Relaxed structures: Pm-3m ScAl3(111) on P63/mmc AuSn(0001)

4 cells of ScAl3(111) on 7 of AuSn(0001), with [01-1] along [5-4-10]; the film is strained by −0.6% and −0.6% in the plane and +0.5% along its normal. The learned potential PET-MAD placed the film on the substrate, for up to three pairs of terminations. DFT then relaxed up to 6 Å on each side of the interface, with the rest of the substrate held and the rest of the film rigid, and the same atoms of each slab alone.

The interface (60 Al, 35 Au, 20 Sc and 35 Sn atoms), relaxed in r2SCAN+rVV10:
150
Lattice="-2.1671 11.2608 0 -8.6686 -7.5072 0 0 0 38.4" pbc="T T F"
Sn -8.675 -2.502 7.219
Sn -4.341 -2.502 7.219
Sn -6.508 1.251 7.219
Sn -2.174 1.251 7.219
Sn -8.675 5.005 7.219
Sn -4.341 5.005 7.219
Sn -2.174 8.759 7.219
Au -6.508 -3.753 8.405
Au -8.675 0 8.405
Au -4.34 0 8.405
Au -0.006 0 8.405
Au -6.508 3.754 8.405
Au -2.173 3.754 8.405
Au -4.34 7.508 8.405
Sn -8.671 -5.005 9.853
Sn -6.504 -1.251 9.853
Sn -2.17 -1.251 9.853
Sn -8.671 2.502 9.853
Sn -4.337 2.502 9.853
Sn -6.504 6.256 9.853
Sn -2.17 6.256 9.853
Au -6.504 -3.754 11.283
Au -8.671 -0.001 11.283
Au -4.337 -0.001 11.283
Au -0.003 -0.001 11.283
Au -6.504 3.753 11.283
Au -2.17 3.753 11.283
Au -4.337 7.507 11.283
Sn -8.669 -2.502 12.691
Sn -4.334 -2.502 12.691
Sn -6.501 1.251 12.691
Sn -2.167 1.251 12.691
Sn -8.669 5.005 12.691
Sn -4.334 5.005 12.691
Sn -2.167 8.758 12.691
Au -6.501 -3.754 14.087
Au -8.669 0 14.087
Au -4.334 0 14.087
Au 0 0 14.087
Au -6.501 3.754 14.087
Au -2.167 3.754 14.087
Au -4.334 7.507 14.087
Sn -6.499 -1.257 15.455
Sn -2.173 -1.174 15.471
Sn -8.666 2.51 15.503
Sn -4.361 2.486 15.486
Sn -2.167 6.225 15.47
Sn -6.479 6.337 15.49
Sn -8.726 -4.989 15.567
Au -6.56 -3.806 16.868
Au -8.694 -0.115 16.877
Au -2.224 3.701 16.938
Au -10.746 3.797 16.905
Au -6.501 3.947 16.88
Au -4.161 7.606 16.875
Au -4.316 -0.047 16.994
Sn -6.521 1.383 17.944
Sn -4.316 -2.628 18.101
Sn -2.184 1.099 18.262
Sn -4.257 5.061 18.307
Sn -8.799 -2.516 18.415
Sn -2.109 8.763 18.352
Sn -8.603 5.007 18.499
Au -6.569 -3.643 19.617
Au -5.502 -0.607 19.594
Au -8.526 0.263 19.62
Au -2.216 3.482 19.743
Au -6.207 3.615 19.677
Au -4.47 7.522 19.663
Au -2.207 11.201 19.7
Al -6.72 1.09 21.342
Al -4.501 2.839 21.507
Al -6.266 -1.892 21.637
Al -1.437 -0.971 21.64
Al -1.879 1.786 21.594
Sc -9.503 1.943 21.634
Sc -5.183 5.646 21.63
Al -5.731 -4.692 21.736
Sc -8.477 -3.722 21.654
Al -3.542 -2.759 21.667
Al -2.987 7.551 21.714
Al -7.82 -6.494 21.782
Al -8.952 -0.921 21.765
Sc -4.066 0.034 21.783
Al -7.43 3.874 21.804
Al -2.471 4.815 21.798
Al -5.731 -0.29 24.048
Al -8.425 0.659 24.025
Sc -6.247 2.496 24.013
Al -1.392 3.483 24.047
Al -4.096 4.393 24.028
Al -4.621 7.242 24.02
Al -2.48 9.131 24.028
Al -7.337 -4.935 24.053
Sc -5.146 -3.079 24.061
Al -7.869 -2.163 24.061
Al -2.992 -1.216 24.094
Sc -0.859 0.68 24.079
Al -3.545 1.613 24.067
Al -8.987 3.455 24.067
Al -6.766 5.337 24.062
Sc -1.918 6.303 24.083
Al -8.96 -5.277 26.426
Al -6.792 -3.401 26.426
Al -9.501 -2.462 26.426
Al -4.625 -1.524 26.426
Sc -7.334 -0.585 26.426
Al -10.043 0.353 26.426
Al -2.458 0.353 26.426
Al -5.167 1.291 26.426
Al -7.876 2.23 26.426
Al -10.585 3.168 26.426
Sc -3 3.168 26.426
Al -5.709 4.107 26.426
Sc -8.418 5.045 26.426
Al -3.542 5.983 26.426
Al -6.251 6.922 26.426
Sc -4.083 8.799 26.426
Sc -8.419 -3.713 28.746
Sc -4.085 0.041 28.746
Sc -9.503 1.918 28.746
Sc -5.168 5.671 28.746
Al -7.869 -6.526 28.809
Al -5.716 -4.665 28.811
Al -3.535 -2.772 28.809
Al -6.259 -1.829 28.812
Al -8.953 -0.896 28.809
Al -1.382 -0.911 28.811
Al -6.8 0.966 28.811
Al -1.925 1.925 28.812
Al -4.618 2.858 28.809
Al -7.343 3.801 28.812
Al -2.465 4.72 28.811
Al -3.009 7.555 28.812
Sc -5.172 -3.088 31.128
Sc -0.838 0.666 31.128
Sc -6.256 2.543 31.128
Sc -1.921 6.296 31.128
Al -7.324 -4.98 31.22
Al -7.873 -2.127 31.223
Al -2.99 -1.227 31.22
Al -5.729 -0.274 31.22
Al -8.408 0.65 31.22
Al -3.539 1.627 31.223
Al -8.957 3.504 31.223
Al -1.395 3.48 31.22
Al -4.073 4.404 31.22
Al -6.813 5.356 31.22
Al -4.623 7.257 31.223
Al -2.478 9.11 31.22

The strained slab of Pm-3m ScAl3(111) alone (60 Al and 20 Sc atoms), relaxed in r2SCAN+rVV10:
80
Lattice="-2.1671 11.2608 0 -8.6686 -7.5072 0 0 0 23.04" pbc="T T F"
Al -7.855 -6.533 6.669
Al -5.723 -4.672 6.658
Al -3.521 -2.78 6.669
Al -6.283 -1.823 6.669
Al -8.939 -0.903 6.669
Al -1.389 -0.918 6.658
Al -6.807 0.958 6.658
Al -1.949 1.931 6.669
Al -4.604 2.851 6.669
Al -7.367 3.807 6.669
Al -2.473 4.712 6.658
Al -3.033 7.561 6.669
Sc -8.425 -3.714 6.838
Sc -4.091 0.04 6.838
Sc -9.509 1.917 6.839
Sc -5.175 5.67 6.838
Al -7.331 -4.985 9.126
Al -7.876 -2.128 9.126
Al -2.996 -1.231 9.126
Al -5.737 -0.282 9.125
Al -8.414 0.646 9.126
Al -3.542 1.626 9.126
Al -8.959 3.503 9.126
Al -1.403 3.472 9.125
Al -4.08 4.399 9.126
Al -6.821 5.349 9.125
Al -4.625 7.256 9.126
Al -2.486 9.102 9.125
Sc -5.177 -3.094 9.177
Sc -0.842 0.659 9.177
Sc -6.26 2.536 9.177
Sc -1.926 6.29 9.178
Al -8.965 -5.274 11.519
Al -6.798 -3.398 11.519
Al -9.507 -2.459 11.519
Al -4.631 -1.521 11.519
Sc -7.34 -0.582 11.519
Al -10.049 0.356 11.519
Al -2.464 0.356 11.519
Al -5.173 1.295 11.519
Al -7.882 2.233 11.519
Al -10.591 3.171 11.519
Sc -3.006 3.171 11.519
Al -5.715 4.11 11.519
Sc -8.424 5.048 11.519
Al -3.548 5.987 11.519
Al -6.256 6.925 11.519
Sc -4.089 8.802 11.519
Sc -8.425 -3.71 13.839
Sc -4.091 0.044 13.839
Sc -9.509 1.921 13.839
Sc -5.174 5.674 13.839
Al -7.875 -6.523 13.902
Al -5.722 -4.661 13.904
Al -3.541 -2.769 13.902
Al -6.265 -1.826 13.905
Al -8.959 -0.892 13.902
Al -1.388 -0.908 13.904
Al -6.806 0.969 13.904
Al -1.931 1.928 13.905
Al -4.624 2.861 13.902
Al -7.349 3.804 13.905
Al -2.471 4.723 13.904
Al -3.015 7.558 13.905
Sc -5.178 -3.085 16.221
Sc -0.844 0.669 16.221
Sc -6.262 2.546 16.221
Sc -1.927 6.299 16.221
Al -7.33 -4.977 16.313
Al -7.879 -2.124 16.316
Al -2.995 -1.223 16.313
Al -5.735 -0.271 16.313
Al -8.413 0.653 16.313
Al -3.545 1.63 16.316
Al -8.963 3.507 16.316
Al -1.401 3.483 16.313
Al -4.079 4.407 16.313
Al -6.819 5.359 16.313
Al -4.628 7.26 16.316
Al -2.484 9.113 16.313

The interface (60 Al, 35 Au, 20 Sc and 35 Sn atoms), relaxed in r2SCAN+rVV10:
150
Lattice="-2.1671 11.2608 0 -8.6686 -7.5072 0 0 0 38.4" pbc="T T F"
Au -6.508 -3.765 6.995
Au -8.675 -0.011 6.995
Au -4.34 -0.011 6.995
Au -6.508 3.743 6.995
Au -2.173 3.743 6.995
Au -4.34 7.496 6.995
Au -2.173 11.25 6.995
Sn -8.673 -2.51 8.167
Sn -4.339 -2.51 8.167
Sn -6.506 1.244 8.167
Sn -2.172 1.244 8.167
Sn -8.673 4.998 8.167
Sn -4.339 4.998 8.167
Sn -2.172 8.751 8.167
Au -8.666 -7.504 9.805
Au -6.499 -3.75 9.805
Au -8.666 0.003 9.805
Au -4.332 0.003 9.805
Au -6.499 3.757 9.805
Au -2.165 3.757 9.805
Au -4.332 7.511 9.805
Sn -8.666 -5.003 11.163
Sn -6.499 -1.25 11.163
Sn -2.165 -1.25 11.163
Sn -8.666 2.504 11.163
Sn -4.332 2.504 11.163
Sn -6.499 6.258 11.163
Sn -2.165 6.258 11.163
Au -6.501 -3.754 12.604
Au -8.669 0 12.604
Au -4.334 0 12.604
Au 0 0 12.604
Au -6.501 3.754 12.604
Au -2.167 3.754 12.604
Au -4.334 7.507 12.604
Sn -8.669 -2.502 14
Sn -4.334 -2.502 14
Sn -6.501 1.251 14
Sn -2.167 1.251 14
Sn -8.669 5.005 14
Sn -4.334 5.005 14
Sn -2.167 8.758 14
Au -6.483 -3.746 15.364
Au -8.715 -0.004 15.422
Au -4.343 0.019 15.381
Au -0.026 -0.017 15.416
Au -6.518 3.782 15.432
Au -2.188 3.814 15.401
Au -4.341 7.499 15.459
Sn -8.697 -5 16.742
Sn -2.179 -1.274 16.84
Sn -6.534 -1.239 16.794
Sn -8.675 2.473 16.835
Sn -4.335 2.516 16.773
Sn -6.501 6.238 16.84
Sn -2.218 6.297 16.866
Au -6.517 -3.829 18.152
Au -4.314 0.017 18.189
Au -2.164 3.763 18.239
Au -8.731 -0.058 18.317
Au -6.463 3.654 18.312
Au -10.806 3.752 18.257
Au -4.451 7.494 18.422
Sn -2.119 1.273 19.347
Sn -8.558 -2.65 19.409
Sn -4.487 -2.373 19.397
Sn -6.545 1.113 19.389
Sn -8.628 4.943 19.391
Sn -2.243 8.784 19.43
Sn -4.317 4.952 19.556
Sc -8.547 -7.329 21.628
Al -9.05 -4.495 21.862
Al -6.894 -2.634 21.91
Sc -9.608 -1.663 21.942
Al -2.059 -1.686 21.874
Al -4.695 -0.743 21.916
Sc -5.277 2.094 21.908
Al -8 2.991 21.878
Al -3.107 3.956 21.942
Al -3.647 6.758 21.898
Al -6.4 -5.359 21.961
Sc -4.187 -3.572 22
Al -7.457 0.219 21.958
Al -10.063 1.138 22.005
Al -2.616 1.066 21.987
Al -5.864 4.901 21.957
Al -8 -5.765 24.233
Al -1.468 -0.12 24.232
Al -9.626 2.718 24.241
Al -5.816 -3.863 24.329
Al -8.514 -2.941 24.266
Al -3.644 -1.967 24.288
Sc -6.357 -1.054 24.304
Al -9.07 -0.127 24.324
Al -4.207 0.833 24.314
Al -6.919 1.761 24.269
Sc -2.027 2.711 24.295
Al -4.737 3.65 24.283
Sc -7.449 4.574 24.309
Al -2.58 5.515 24.293
Al -5.273 6.439 24.308
Sc -3.119 8.324 24.305
Sc -7.445 -4.177 26.665
Al -5.278 -2.3 26.665
Al -7.987 -1.362 26.665
Sc -3.111 -0.424 26.665
Al -5.819 0.515 26.665
Sc -8.528 1.453 26.665
Al -0.943 1.453 26.665
Al -3.652 2.392 26.665
Al -6.361 3.33 26.665
Al -9.07 4.268 26.665
Al -1.485 4.268 26.665
Sc -4.194 5.207 26.665
Al -6.903 6.145 26.665
Al -2.027 7.084 26.665
Al -4.736 8.022 26.665
Al -2.569 9.899 26.665
Sc -8.53 -7.305 28.985
Al -9.063 -4.487 29.049
Sc -4.196 -3.551 28.985
Sc -9.614 -1.674 28.985
Al -4.729 -0.734 29.049
Al -10.147 1.143 29.049
Sc -5.279 2.079 28.985
Al -5.813 4.897 29.049
Al -6.37 -5.421 29.051
Al -6.91 -2.626 29.05
Al -2.036 -1.667 29.051
Al -7.454 0.209 29.051
Al -2.576 1.128 29.05
Al -7.994 3.004 29.05
Al -3.119 3.963 29.051
Al -3.66 6.758 29.05
Sc -6.366 -1.049 31.367
Sc -2.032 2.704 31.367
Sc -7.45 4.581 31.367
Sc -3.116 8.335 31.367
Al -7.984 -5.719 31.462
Al -5.84 -3.866 31.459
Al -8.518 -2.942 31.46
Al -3.65 -1.965 31.462
Al -9.068 -0.088 31.462
Al -1.506 -0.112 31.459
Al -4.184 0.812 31.46
Al -6.923 1.765 31.459
Al -9.602 2.689 31.46
Al -4.733 3.665 31.462
Al -2.589 5.518 31.459
Al -5.268 6.442 31.46
